Relaxed surfaces of NiAl4Ag27 (Pm-3m)

Miller indices refer to the conventional cell with roughly a = 8.1 Å. A slab's termination, or an adsorbate's site, needn't be the most stable one. Unless it was free, the lattice is the bulk crystal's, which may come from another functional.

A (111) slab (54 Ag, 8 Al and 2 Ni atoms), relaxed in r2SCAN with the first 32 atoms held:
64
Lattice="11.4899 0 0 5.7449 9.9505 0 0 0 21.4855" pbc="T T F"
Ag 1.436 0.829 5.939
Ag 4.312 0.82 5.949
Ag 7.178 0.82 5.949
Ag 10.054 0.829 5.939
Ag 2.866 3.324 5.949
Ag 8.623 3.324 5.949
Ag 4.299 5.806 5.949
Ag 7.191 5.806 5.949
Ag 5.745 8.292 5.939
Ag 10.078 5.818 6.011
Ag 12.902 5.818 6.011
Ag 11.49 8.265 6.011
Al 5.745 3.317 6.078
Al 11.49 3.314 6.065
Al 8.615 8.294 6.065
Al 14.365 8.294 6.065
Ag 2.872 1.658 8.335
Ag 5.745 1.651 8.345
Ag 8.617 1.658 8.335
Ag 11.49 1.665 8.325
Ag 4.303 4.15 8.345
Ag 7.187 4.15 8.345
Ag 10.078 4.188 8.335
Ag 12.902 4.188 8.335
Ag 5.745 6.634 8.335
Ag 8.666 6.634 8.335
Ni 11.49 6.634 8.335
Ag 14.314 6.634 8.335
Ag 7.187 9.118 8.325
Ag 10.078 9.079 8.335
Ag 12.902 9.079 8.335
Ag 15.792 9.118 8.325
Ag 11.49 5.006 10.639
Ag 10.08 7.448 10.639
Ag 12.899 7.448 10.639
Al 0 0 10.698
Al 5.745 0.004 10.708
Ag 4.314 2.491 10.676
Ag 7.176 2.491 10.676
Ag 10.052 2.504 10.684
Ag 12.928 2.504 10.684
Al 2.876 4.973 10.708
Ag 5.745 4.969 10.676
Al 8.614 4.973 10.708
Ag 7.195 7.453 10.684
Ag 15.785 7.453 10.684
Ag 8.633 9.944 10.684
Ag 14.347 9.944 10.684
Ni 5.745 3.317 12.762
Ag 1.436 0.829 13.008
Ag 10.054 0.829 13.008
Ag 4.351 0.886 13.017
Ag 7.139 0.886 13.017
Ag 2.943 3.325 13.017
Ag 8.547 3.325 13.017
Ag 4.337 5.74 13.017
Ag 7.153 5.74 13.017
Ag 10.033 5.793 12.989
Ag 12.947 5.793 12.989
Ag 5.745 8.292 13.008
Ag 11.49 8.316 12.989
Ag 11.49 3.324 13.065
Ag 8.624 8.288 13.065
Ag 14.356 8.288 13.065

A (111) slab (54 Ag, 8 Al and 2 Ni atoms), relaxed in r2SCAN with the first 32 atoms held:
64
Lattice="11.4899 0 0 5.7449 9.9505 0 0 0 21.4855" pbc="T T F"
Ag 11.49 3.323 5.925
Ag 8.623 8.289 5.925
Ag 14.357 8.289 5.925
Ag 1.435 0.829 5.98
Ag 10.055 0.829 5.98
Ag 4.349 0.879 5.958
Ag 7.141 0.879 5.958
Ag 2.936 3.327 5.958
Ag 8.554 3.327 5.958
Ag 4.332 5.744 5.958
Ag 7.158 5.744 5.958
Ag 10.032 5.792 6.003
Ag 12.947 5.792 6.003
Ag 5.745 8.293 5.98
Ag 11.49 8.317 6.003
Ni 5.745 3.317 6.171
Al 0 0 8.305
Ag 2.885 0 8.305
Al 5.745 0 8.305
Ag 8.605 0 8.305
Ag 1.442 2.498 8.305
Ag 4.333 2.502 8.266
Ag 7.157 2.502 8.266
Ag 10.048 2.498 8.305
Ag 5.745 4.947 8.266
Al 2.872 4.975 8.305
Al 8.617 4.975 8.305
Ag 11.49 5.003 8.345
Ag 10.078 7.449 8.345
Ag 12.902 7.449 8.345
Ag 4.303 7.452 8.305
Ag 7.187 7.452 8.305
Ag 5.745 1.643 10.635
Ag 11.49 1.658 10.642
Ag 4.295 4.154 10.635
Ag 7.195 4.154 10.635
Ag 10.074 4.19 10.639
Ag 12.906 4.19 10.639
Ag 8.666 6.629 10.639
Ag 14.314 6.629 10.639
Ag 7.181 9.122 10.642
Ag 10.082 9.082 10.639
Ag 12.898 9.082 10.639
Ag 15.799 9.122 10.642
Ag 2.881 1.663 10.671
Ag 8.609 1.663 10.671
Ag 5.745 6.624 10.671
Ni 11.49 6.634 10.655
Al 5.745 3.317 12.901
Al 11.49 3.311 12.908
Al 8.613 8.295 12.908
Al 14.367 8.295 12.908
Ag 1.434 0.828 13.041
Ag 4.314 0.818 13.04
Ag 7.176 0.818 13.04
Ag 10.056 0.828 13.041
Ag 2.865 3.327 13.04
Ag 8.625 3.327 13.04
Ag 4.297 5.806 13.04
Ag 7.193 5.806 13.04
Ag 10.077 5.818 12.966
Ag 12.902 5.818 12.966
Ag 5.745 8.294 13.041
Ag 11.49 8.265 12.966

A (111) slab with H2O added as an adsorbate (54 Ag, 8 Al, 2 H, 2 Ni and 1 O atoms), relaxed in r2SCAN with the first 32 atoms held:
67
Lattice="11.4899 0 0 5.7449 9.9505 0 0 0 21.4855" pbc="T T F"
Ag 1.436 0.829 5.939
Ag 4.312 0.82 5.949
Ag 7.178 0.82 5.949
Ag 10.054 0.829 5.939
Ag 2.866 3.324 5.949
Ag 8.623 3.324 5.949
Ag 4.299 5.806 5.949
Ag 7.191 5.806 5.949
Ag 5.745 8.292 5.939
Ag 10.078 5.818 6.011
Ag 12.902 5.818 6.011
Ag 11.49 8.265 6.011
Al 5.745 3.317 6.078
Al 11.49 3.314 6.065
Al 8.615 8.294 6.065
Al 14.365 8.294 6.065
Ag 2.872 1.658 8.335
Ag 5.745 1.651 8.345
Ag 8.617 1.658 8.335
Ag 11.49 1.665 8.325
Ag 4.303 4.15 8.345
Ag 7.187 4.15 8.345
Ag 10.078 4.188 8.335
Ag 12.902 4.188 8.335
Ag 5.745 6.634 8.335
Ag 8.666 6.634 8.335
Ni 11.49 6.634 8.335
Ag 14.314 6.634 8.335
Ag 7.187 9.118 8.325
Ag 10.078 9.079 8.335
Ag 12.902 9.079 8.335
Ag 15.792 9.118 8.325
Ag 11.49 5.005 10.635
Ag 10.078 7.448 10.637
Ag 12.9 7.447 10.636
Al 5.744 0.003 10.714
Ag 4.331 2.5 10.696
Ag 7.16 2.5 10.701
Ag 10.054 2.502 10.671
Ag 12.924 2.5 10.668
Ag 5.745 4.949 10.696
Al 2.874 4.973 10.711
Al 8.613 4.974 10.716
Ag 7.192 7.459 10.668
Ag 15.786 7.459 10.666
Al 5.747 9.949 10.712
Ag 8.625 9.942 10.667
Ag 14.35 9.943 10.671
Ni 5.749 3.313 12.905
Ag 1.435 0.829 13.008
Ag 4.325 0.848 12.991
Ag 7.152 0.848 12.996
Ag 10.055 0.827 13.001
Ag 2.903 3.324 12.996
Ag 8.585 3.33 12.998
Ag 4.316 5.775 12.993
Ag 7.171 5.778 12.995
Ag 10.04 5.797 12.992
Ag 12.941 5.794 12.993
Ag 5.743 8.293 13.008
Ag 11.488 8.305 12.993
Ag 11.49 3.322 13.061
Ag 8.621 8.289 13.062
Ag 14.356 8.288 13.061
O 5.77 3.308 14.959
H 4.971 2.829 15.223
H 5.62 4.229 15.216

A (111) slab with H2O added as an adsorbate (54 Ag, 8 Al, 2 H, 2 Ni and 1 O atoms), relaxed in r2SCAN with the first 32 atoms held:
67
Lattice="11.4899 0 0 5.7449 9.9505 0 0 0 21.4855" pbc="T T F"
Ag 11.49 3.323 5.925
Ag 8.623 8.289 5.925
Ag 14.357 8.289 5.925
Ag 1.435 0.829 5.98
Ag 10.055 0.829 5.98
Ag 4.349 0.879 5.958
Ag 7.141 0.879 5.958
Ag 2.936 3.327 5.958
Ag 8.554 3.327 5.958
Ag 4.332 5.744 5.958
Ag 7.158 5.744 5.958
Ag 10.032 5.792 6.003
Ag 12.947 5.792 6.003
Ag 5.745 8.293 5.98
Ag 11.49 8.317 6.003
Ni 5.745 3.317 6.171
Al 0 0 8.305
Ag 2.885 0 8.305
Al 5.745 0 8.305
Ag 8.605 0 8.305
Ag 1.442 2.498 8.305
Ag 4.333 2.502 8.266
Ag 7.157 2.502 8.266
Ag 10.048 2.498 8.305
Ag 5.745 4.947 8.266
Al 2.872 4.975 8.305
Al 8.617 4.975 8.305
Ag 11.49 5.003 8.345
Ag 10.078 7.449 8.345
Ag 12.902 7.449 8.345
Ag 4.303 7.452 8.305
Ag 7.187 7.452 8.305
Ag 5.749 1.637 10.619
Ag 2.88 1.669 10.649
Ag 11.489 1.652 10.634
Ag 7.199 4.15 10.625
Ag 4.294 4.151 10.638
Ag 10.069 4.184 10.624
Ag 12.906 4.19 10.641
Ni 11.499 6.627 10.635
Ag 14.311 6.627 10.642
Ag 12.899 9.09 10.62
Ag 15.8 9.124 10.633
Ag 8.609 1.662 10.668
Ag 5.739 6.619 10.655
Ag 8.663 6.631 10.65
Ag 7.184 9.116 10.657
Ag 10.073 9.074 10.658
Al 5.753 3.309 12.9
Al 11.489 3.305 12.909
Ag 10.091 5.812 12.933
Ag 11.519 8.252 12.927
Al 14.37 8.297 12.907
Ag 1.444 0.826 13.018
Ag 4.319 0.83 13
Ag 7.18 0.815 13.034
Ag 10.058 0.828 13.035
Ag 2.865 3.317 13.035
Ag 8.63 3.322 13.034
Ag 4.301 5.801 13.029
Ag 7.191 5.797 13.01
Ag 12.906 5.808 12.97
Ag 5.736 8.287 13.016
Al 8.593 8.285 13.075
O 8.781 8.28 15.134
H 9.447 7.624 15.395
H 9.108 9.145 15.429

A (111) slab with NH3 added as an adsorbate (54 Ag, 8 Al, 3 H, 1 N and 2 Ni atoms), relaxed in r2SCAN with the first 32 atoms held:
68
Lattice="11.4899 0 0 5.7449 9.9505 0 0 0 21.4855" pbc="T T F"
Ag 1.436 0.829 5.939
Ag 4.312 0.82 5.949
Ag 7.178 0.82 5.949
Ag 10.054 0.829 5.939
Ag 2.866 3.324 5.949
Ag 8.623 3.324 5.949
Ag 4.299 5.806 5.949
Ag 7.191 5.806 5.949
Ag 5.745 8.292 5.939
Ag 10.078 5.818 6.011
Ag 12.902 5.818 6.011
Ag 11.49 8.265 6.011
Al 5.745 3.317 6.078
Al 11.49 3.314 6.065
Al 8.615 8.294 6.065
Al 14.365 8.294 6.065
Ag 2.872 1.658 8.335
Ag 5.745 1.651 8.345
Ag 8.617 1.658 8.335
Ag 11.49 1.665 8.325
Ag 4.303 4.15 8.345
Ag 7.187 4.15 8.345
Ag 10.078 4.188 8.335
Ag 12.902 4.188 8.335
Ag 5.745 6.634 8.335
Ag 8.666 6.634 8.335
Ni 11.49 6.634 8.335
Ag 14.314 6.634 8.335
Ag 7.187 9.118 8.325
Ag 10.078 9.079 8.335
Ag 12.902 9.079 8.335
Ag 15.792 9.118 8.325
Ag 11.49 5.005 10.636
Ag 10.079 7.448 10.636
Ag 12.901 7.448 10.636
Al 0 0 10.705
Al 5.745 0.005 10.712
Ag 4.335 2.503 10.705
Ag 7.155 2.503 10.705
Ag 10.055 2.5 10.667
Ag 12.925 2.5 10.667
Ag 5.745 4.945 10.705
Al 2.877 4.973 10.712
Al 8.613 4.973 10.712
Ag 7.193 7.458 10.667
Ag 15.787 7.458 10.667
Ag 8.628 9.943 10.667
Ag 14.352 9.943 10.667
Ag 1.433 0.828 13.003
Ag 4.328 0.844 12.989
Ag 7.161 0.844 12.989
Ag 10.057 0.828 13.003
Ag 2.895 3.326 12.989
Ni 5.745 3.317 12.991
Ag 8.594 3.326 12.989
Ag 4.312 5.78 12.989
Ag 7.178 5.78 12.989
Ag 10.042 5.798 12.996
Ag 12.938 5.798 12.996
Ag 5.745 8.295 13.003
Ag 11.49 8.306 12.996
Ag 11.49 3.322 13.065
Ag 8.622 8.289 13.065
Ag 14.358 8.289 13.065
N 5.745 3.317 14.965
H 5.745 2.369 15.33
H 4.924 3.791 15.33
H 6.566 3.791 15.33

A (111) slab with NH3 added as an adsorbate (54 Ag, 8 Al, 3 H, 1 N and 2 Ni atoms), relaxed in r2SCAN with the first 32 atoms held:
68
Lattice="11.4899 0 0 5.7449 9.9505 0 0 0 21.4855" pbc="T T F"
Ag 11.49 3.323 5.925
Ag 8.623 8.289 5.925
Ag 14.357 8.289 5.925
Ag 1.435 0.829 5.98
Ag 10.055 0.829 5.98
Ag 4.349 0.879 5.958
Ag 7.141 0.879 5.958
Ag 2.936 3.327 5.958
Ag 8.554 3.327 5.958
Ag 4.332 5.744 5.958
Ag 7.158 5.744 5.958
Ag 10.032 5.792 6.003
Ag 12.947 5.792 6.003
Ag 5.745 8.293 5.98
Ag 11.49 8.317 6.003
Ni 5.745 3.317 6.171
Al 0 0 8.305
Ag 2.885 0 8.305
Al 5.745 0 8.305
Ag 8.605 0 8.305
Ag 1.442 2.498 8.305
Ag 4.333 2.502 8.266
Ag 7.157 2.502 8.266
Ag 10.048 2.498 8.305
Ag 5.745 4.947 8.266
Al 2.872 4.975 8.305
Al 8.617 4.975 8.305
Ag 11.49 5.003 8.345
Ag 10.078 7.449 8.345
Ag 12.902 7.449 8.345
Ag 4.303 7.452 8.305
Ag 7.187 7.452 8.305
Ag 5.754 1.637 10.617
Ag 2.882 1.671 10.649
Ag 11.489 1.65 10.628
Ag 7.203 4.147 10.617
Ag 4.297 4.152 10.641
Ag 10.069 4.18 10.618
Ag 12.907 4.189 10.643
Ag 5.739 6.618 10.649
Ni 11.503 6.625 10.639
Ag 14.315 6.627 10.642
Ag 12.903 9.089 10.619
Ag 15.804 9.125 10.628
Ag 8.613 1.66 10.671
Ag 8.668 6.634 10.661
Ag 7.192 9.114 10.666
Ag 10.077 9.076 10.661
Al 5.758 3.308 12.904
Al 11.493 3.299 12.911
Ag 10.107 5.794 12.923
Ag 11.521 8.249 12.924
Al 14.378 8.296 12.911
Ag 1.44 0.837 13.01
Ag 4.324 0.834 12.996
Ag 7.185 0.812 13.034
Ag 10.062 0.823 13.038
Ag 2.871 3.318 13.035
Ag 8.632 3.319 13.035
Ag 4.307 5.802 13.035
Ag 7.185 5.787 12.996
Ag 12.918 5.81 12.971
Ag 5.738 8.283 13.01
Al 8.618 8.291 13.111
N 8.699 8.24 15.194
H 8.751 7.282 15.533
H 9.514 8.742 15.539
H 7.868 8.673 15.593
